Relaxed structures: Pnnm FeP2(101) on P-3m1 La2O2S(01-11)

3 cells of FeP2(101) on 3 of La2O2S(01-11), with [11-1] along [1-213]; the film is strained by +4.0% and −4.4% in the plane and +0.1% along its normal. The learned potential PET-MAD placed the film on the substrate, for up to three pairs of terminations. DFT then relaxed up to 6 Å on each side of the interface, with the rest of the substrate held and the rest of the film rigid, and the same atoms of each slab alone.

The interface (60 Fe, 36 La, 36 O, 120 P and 18 S atoms), relaxed in r2SCAN+rVV10:
270
Lattice="-2.0212 7.7653 0 -12.1272 0 0 0 0 56" pbc="T T F"
O -12.13 3.503 7.588
O -8.088 3.503 7.588
O -4.046 3.503 7.588
La -10.111 2.421 8.122
La -6.069 2.421 8.122
La -2.027 2.421 8.122
S -12.13 0.064 8.172
S -8.087 0.064 8.172
S -4.045 0.064 8.172
La -12.13 5.593 8.538
La -8.087 5.593 8.538
La -4.045 5.593 8.538
O -10.107 4.558 9.289
O -6.064 4.558 9.289
O -2.022 4.558 9.289
O -10.108 1.907 10.46
O -6.065 1.907 10.46
O -2.023 1.907 10.46
La -12.13 0.809 11.191
La -8.088 0.809 11.191
La -4.045 0.809 11.191
S -12.13 6.313 11.399
S -8.087 6.313 11.399
S -4.045 6.313 11.399
La -10.107 4.046 11.588
La -6.065 4.046 11.588
La -2.022 4.046 11.588
O -12.127 2.962 12.299
O -8.085 2.962 12.299
O -4.042 2.962 12.299
O -12.127 0.321 13.579
O -8.085 0.321 13.579
O -4.042 0.321 13.579
La -12.127 6.994 14.335
La -8.085 6.994 14.335
La -4.042 6.994 14.335
S -10.106 4.735 14.501
S -6.064 4.735 14.501
S -2.021 4.735 14.501
La -12.127 2.476 14.668
La -8.085 2.476 14.668
La -4.042 2.476 14.668
O -10.106 1.384 15.424
O -6.064 1.384 15.424
O -2.021 1.384 15.424
O -12.127 6.508 16.704
O -8.085 6.508 16.704
O -4.042 6.508 16.704
La -10.106 5.415 17.46
La -6.064 5.415 17.46
La -2.021 5.415 17.46
S -12.127 3.157 17.626
S -8.085 3.157 17.626
S -4.042 3.157 17.626
La -10.106 0.898 17.793
La -6.064 0.898 17.793
La -2.021 0.898 17.793
O -10.106 7.571 18.548
O -6.064 7.571 18.548
O -2.021 7.571 18.548
O -10.137 4.922 19.834
O -6.044 4.92 19.816
O -2.008 4.924 19.822
La -12.138 3.819 20.624
La -8.09 3.837 20.558
La -4.03 3.813 20.602
S -10.131 1.571 20.797
S -6.071 1.584 20.763
S -1.993 1.578 20.825
La -10.12 7.083 20.919
La -6.035 7.09 20.89
La -2.036 7.066 20.909
O -8.065 6.011 21.599
O -12.169 5.968 21.699
O -4.016 5.976 21.653
O -8.166 3.381 22.896
O -4.02 3.325 22.962
O -12.108 3.366 23.07
La -10.043 2.278 23.744
La -6.11 2.262 23.727
S -4.013 0.011 23.781
S -10.157 7.746 23.8
La -2.066 2.324 23.92
La -7.967 5.609 23.938
S -12.104 0.008 23.993
La -12.188 5.546 24.04
La -4.1 5.476 24.047
O -6.112 4.436 24.614
O -9.973 4.609 24.747
O -2.108 4.548 24.812
P -2.263 7.432 26.336
P -7.982 2.36 26.368
P -9.784 4.73 26.403
P -4.932 2.244 26.468
P -5.215 7.627 26.541
Fe -6.362 3.955 26.727
Fe -2.548 5.182 26.823
Fe -5.287 0.136 26.92
Fe -1.618 1.242 26.923
P -12.107 2.707 26.925
Fe -9.977 2.605 26.972
P -12.515 4.838 27.04
Fe -11.033 6.434 27.019
P -7.436 0.322 27.107
P -10.377 0.366 27.132
P -4.712 5.469 27.099
P -7.74 5.616 27.066
P -2.972 2.941 27.157
P -6.162 2.964 28.692
P -1.453 0.334 28.832
P -4.418 0.465 28.845
P -9.131 3.082 28.828
P -10.853 5.578 28.927
P -1.75 5.631 28.861
Fe -6.581 0.755 29.187
Fe -11.322 3.394 29.176
Fe -7.568 4.655 29.163
Fe -3.874 5.899 29.179
Fe -12.31 7.251 29.231
Fe -2.825 2.034 29.257
P -8.684 1.05 29.64
P -11.672 1.11 29.635
P -4.257 3.657 29.597
P -5.981 6.206 29.622
P -8.915 6.314 29.643
P -1.298 3.605 29.695
P -2.568 1.015 31.205
P -5.564 1.094 31.175
P -7.279 3.617 31.163
P -10.286 3.669 31.172
P -12.01 6.204 31.2
P -2.875 6.261 31.193
Fe -11.38 0.081 31.604
Fe -7.678 1.381 31.604
Fe -3.969 2.67 31.604
Fe -12.394 3.969 31.604
Fe -8.685 5.258 31.604
Fe -4.983 6.558 31.604
P -9.798 1.662 32.009
P -0.648 1.732 32.012
P -5.364 4.32 32.012
P -2.386 4.25 32.009
P -7.103 6.839 32.009
P -10.081 6.909 32.012
P -3.673 1.625 33.57
P -6.655 1.697 33.574
P -8.389 4.213 33.57
P -11.371 4.285 33.574
P -13.105 6.802 33.57
P -3.96 6.874 33.574
Fe -0.352 0.684 33.981
Fe -8.776 1.984 33.981
Fe -5.068 3.273 33.981
Fe -1.365 4.572 33.981
Fe -9.784 5.861 33.981
Fe -6.081 7.161 33.981
P -10.896 2.265 34.386
P -1.747 2.335 34.389
P -6.463 4.923 34.389
P -3.485 4.853 34.386
P -8.201 7.442 34.386
P -11.179 7.512 34.389
P -4.772 2.228 35.947
P -9.488 4.817 35.947
P -2.077 7.405 35.947
P -7.754 2.3 35.951
P -12.47 4.888 35.951
P -5.059 7.477 35.951
Fe -1.451 1.287 36.358
Fe -9.875 2.587 36.358
Fe -6.167 3.876 36.358
Fe -2.464 5.175 36.358
Fe -10.883 6.464 36.358
Fe -7.18 7.764 36.358
P -10.257 0.349 36.766
P -7.279 0.279 36.763
P -11.995 2.868 36.763
P -2.846 2.938 36.766
P -7.562 5.526 36.766
P -4.584 5.456 36.763
P -1.155 0.243 38.324
P -4.137 0.314 38.328
P -5.871 2.831 38.324
P -8.853 2.903 38.328
P -10.587 5.42 38.324
P -1.442 5.491 38.328
Fe -6.258 0.602 38.735
Fe -2.549 1.891 38.735
Fe -10.974 3.19 38.735
Fe -7.265 4.479 38.735
Fe -3.563 5.779 38.735
Fe -11.982 7.067 38.735
P -8.378 0.883 39.14
P -11.356 0.953 39.143
P -3.945 3.541 39.143
P -0.967 3.471 39.14
P -8.661 6.129 39.143
P -5.683 6.059 39.14
P -2.253 0.846 40.701
P -5.236 0.917 40.705
P -6.97 3.434 40.701
P -9.952 3.506 40.705
P -11.686 6.023 40.701
P -2.541 6.094 40.705
Fe -7.357 1.205 41.112
Fe -3.648 2.494 41.112
Fe -12.073 3.793 41.112
Fe -8.364 5.082 41.112
Fe -4.662 6.382 41.112
Fe -13.081 7.671 41.112
P -9.477 1.486 41.517
P -12.455 1.556 41.52
P -5.044 4.144 41.52
P -2.066 4.074 41.517
P -9.76 6.732 41.52
P -6.782 6.663 41.517
P -3.352 1.449 43.078
P -6.335 1.521 43.082
P -8.069 4.037 43.078
P -11.051 4.109 43.082
P -12.785 6.626 43.078
P -3.639 6.697 43.082
Fe -12.158 0.508 43.489
Fe -8.456 1.808 43.489
Fe -4.747 3.097 43.489
Fe -13.172 4.396 43.489
Fe -9.463 5.685 43.489
Fe -5.761 6.985 43.489
P -10.576 2.089 43.894
P -1.426 2.159 43.897
P -6.142 4.747 43.897
P -3.165 4.677 43.894
P -10.859 7.336 43.897
P -7.881 7.266 43.894
P -4.492 2.059 45.447
P -7.45 2.168 45.45
P -9.209 4.648 45.447
P -12.166 4.757 45.45
P -13.925 7.236 45.447
P -4.755 7.345 45.45
Fe -1.144 1.123 45.848
Fe -9.558 2.436 45.843
Fe -5.86 3.711 45.848
Fe -2.147 5.024 45.843
Fe -10.576 6.3 45.848
Fe -6.863 7.613 45.843
P -6.984 0.138 46.243
P -9.967 0.205 46.242
P -11.7 2.726 46.243
P -2.556 2.793 46.242
P -4.289 5.314 46.243
P -7.272 5.381 46.242
P -0.989 0.13 48.002
P -3.932 0.262 48.016
P -5.706 2.719 48.002
P -8.648 2.851 48.016
P -10.422 5.307 48.002
P -13.364 5.439 48.016
Fe -6.087 0.452 48.146
Fe -2.323 1.87 48.149
Fe -10.803 3.041 48.146
Fe -7.04 4.458 48.149
Fe -3.392 5.629 48.146
Fe -11.756 7.047 48.149
P -8.157 0.742 48.522
P -11.096 0.897 48.509
P -12.873 3.33 48.522
P -3.685 3.485 48.509
P -5.462 5.919 48.522
P -8.401 6.074 48.509

The strained slab of Pnnm FeP2(101) alone (60 Fe and 120 P atoms), relaxed in r2SCAN+rVV10:
180
Lattice="-2.0212 7.7653 0 -12.1272 0 0 0 0 35.84" pbc="T T F"
P -4.95 2.205 6.899
P -7.887 2.381 6.887
P -9.666 4.793 6.899
P -12.603 4.97 6.887
P -2.255 7.382 6.898
P -5.192 7.558 6.887
Fe -5.24 0.078 7.279
Fe -1.591 1.231 7.284
Fe -9.956 2.667 7.279
Fe -6.307 3.819 7.284
Fe -2.545 5.255 7.279
Fe -11.023 6.408 7.284
P -10.342 0.374 7.444
P -2.931 2.962 7.444
P -7.648 5.551 7.444
P -7.395 0.276 7.46
P -12.111 2.865 7.46
P -4.7 5.453 7.46
P -1.395 0.306 9.2
P -4.36 0.422 9.196
P -6.111 2.894 9.2
P -9.076 3.011 9.196
P -10.827 5.483 9.2
P -1.665 5.599 9.196
Fe -6.518 0.686 9.59
Fe -2.799 2.007 9.585
Fe -11.234 3.275 9.59
Fe -7.515 4.596 9.585
Fe -3.823 5.863 9.59
Fe -12.231 7.184 9.585
P -8.623 0.982 10.006
P -11.598 1.052 10.006
P -4.187 3.641 10.006
P -1.211 3.571 10.006
P -8.903 6.229 10.006
P -5.928 6.159 10.006
P -5.509 1.03 11.56
P -2.518 0.972 11.56
P -10.225 3.618 11.56
P -7.235 3.561 11.56
P -11.951 6.149 11.56
P -2.814 6.207 11.56
Fe -11.327 0.028 11.98
Fe -7.624 1.327 11.98
Fe -3.916 2.616 11.98
Fe -12.341 3.916 11.98
Fe -8.632 5.204 11.98
Fe -4.929 6.504 11.98
P -9.745 1.608 12.385
P -0.595 1.678 12.388
P -2.333 4.196 12.385
P -5.311 4.266 12.388
P -7.05 6.785 12.385
P -10.027 6.855 12.388
P -3.62 1.571 13.946
P -8.336 4.16 13.946
P -13.052 6.748 13.946
P -6.602 1.643 13.95
P -11.318 4.231 13.95
P -3.907 6.82 13.95
Fe -0.299 0.631 14.357
Fe -8.723 1.93 14.357
Fe -5.015 3.219 14.357
Fe -1.312 4.519 14.357
Fe -9.731 5.808 14.357
Fe -6.028 7.107 14.357
P -10.843 2.211 14.762
P -1.694 2.281 14.765
P -3.432 4.8 14.762
P -6.41 4.869 14.765
P -8.148 7.388 14.762
P -11.126 7.458 14.765
P -7.701 2.246 16.328
P -4.719 2.174 16.323
P -12.417 4.834 16.328
P -9.435 4.763 16.323
P -5.006 7.423 16.328
P -2.024 7.351 16.323
Fe -1.397 1.234 16.735
Fe -9.822 2.533 16.735
Fe -6.114 3.822 16.735
Fe -2.411 5.122 16.735
Fe -10.83 6.411 16.735
Fe -7.127 7.71 16.735
P -7.226 0.226 17.139
P -10.204 0.296 17.142
P -11.942 2.814 17.139
P -2.793 2.884 17.142
P -4.531 5.403 17.139
P -7.509 5.473 17.142
P -1.102 0.189 18.7
P -4.084 0.261 18.705
P -8.8 2.849 18.705
P -5.818 2.777 18.7
P -13.516 5.438 18.705
P -10.534 5.366 18.7
Fe -6.205 0.548 19.112
Fe -2.496 1.837 19.112
Fe -10.921 3.136 19.112
Fe -7.212 4.425 19.112
Fe -3.51 5.725 19.112
Fe -11.929 7.014 19.112
P -8.325 0.829 19.516
P -11.303 0.899 19.52
P -0.914 3.417 19.516
P -3.892 3.487 19.52
P -5.63 6.006 19.516
P -8.608 6.076 19.52
P -2.2 0.792 21.077
P -5.183 0.864 21.082
P -6.917 3.381 21.077
P -9.899 3.452 21.082
P -11.633 5.969 21.077
P -2.488 6.041 21.082
Fe -7.304 1.151 21.489
Fe -3.595 2.44 21.489
Fe -12.02 3.739 21.489
Fe -8.311 5.028 21.489
Fe -4.609 6.328 21.489
Fe -13.027 7.617 21.489
P -9.424 1.432 21.893
P -12.402 1.502 21.896
P -2.013 4.02 21.893
P -4.99 4.09 21.896
P -6.729 6.609 21.893
P -9.707 6.679 21.896
P -3.299 1.395 23.454
P -6.281 1.467 23.459
P -8.015 3.984 23.454
P -10.998 4.055 23.459
P -12.732 6.572 23.454
P -3.586 6.644 23.459
Fe -12.105 0.455 23.866
Fe -8.402 1.754 23.866
Fe -4.694 3.043 23.866
Fe -13.119 4.343 23.866
Fe -9.41 5.631 23.866
Fe -5.708 6.931 23.866
P -10.523 2.035 24.27
P -1.373 2.105 24.274
P -3.112 4.623 24.27
P -6.089 4.693 24.274
P -7.828 7.212 24.27
P -10.806 7.282 24.274
P -4.439 2.006 25.824
P -7.397 2.115 25.826
P -9.155 4.594 25.824
P -12.113 4.703 25.826
P -13.872 7.182 25.824
P -4.702 7.292 25.826
Fe -1.091 1.069 26.224
Fe -9.505 2.382 26.219
Fe -5.807 3.658 26.224
Fe -2.094 4.971 26.219
Fe -10.523 6.246 26.224
Fe -6.81 7.559 26.219
P -6.931 0.084 26.619
P -9.914 0.151 26.618
P -11.647 2.672 26.619
P -2.503 2.739 26.618
P -7.219 5.328 26.618
P -4.236 5.261 26.619
P -0.936 0.077 28.379
P -3.879 0.208 28.393
P -5.652 2.665 28.379
P -8.595 2.797 28.393
P -10.369 5.253 28.379
P -13.311 5.385 28.393
Fe -6.034 0.398 28.523
Fe -2.27 1.816 28.525
Fe -10.75 2.987 28.523
Fe -6.986 4.405 28.525
Fe -3.339 5.575 28.523
Fe -11.703 6.993 28.525
P -8.104 0.688 28.899
P -11.043 0.843 28.885
P -12.82 3.277 28.899
P -3.632 3.431 28.885
P -5.409 5.865 28.899
P -8.348 6.02 28.885
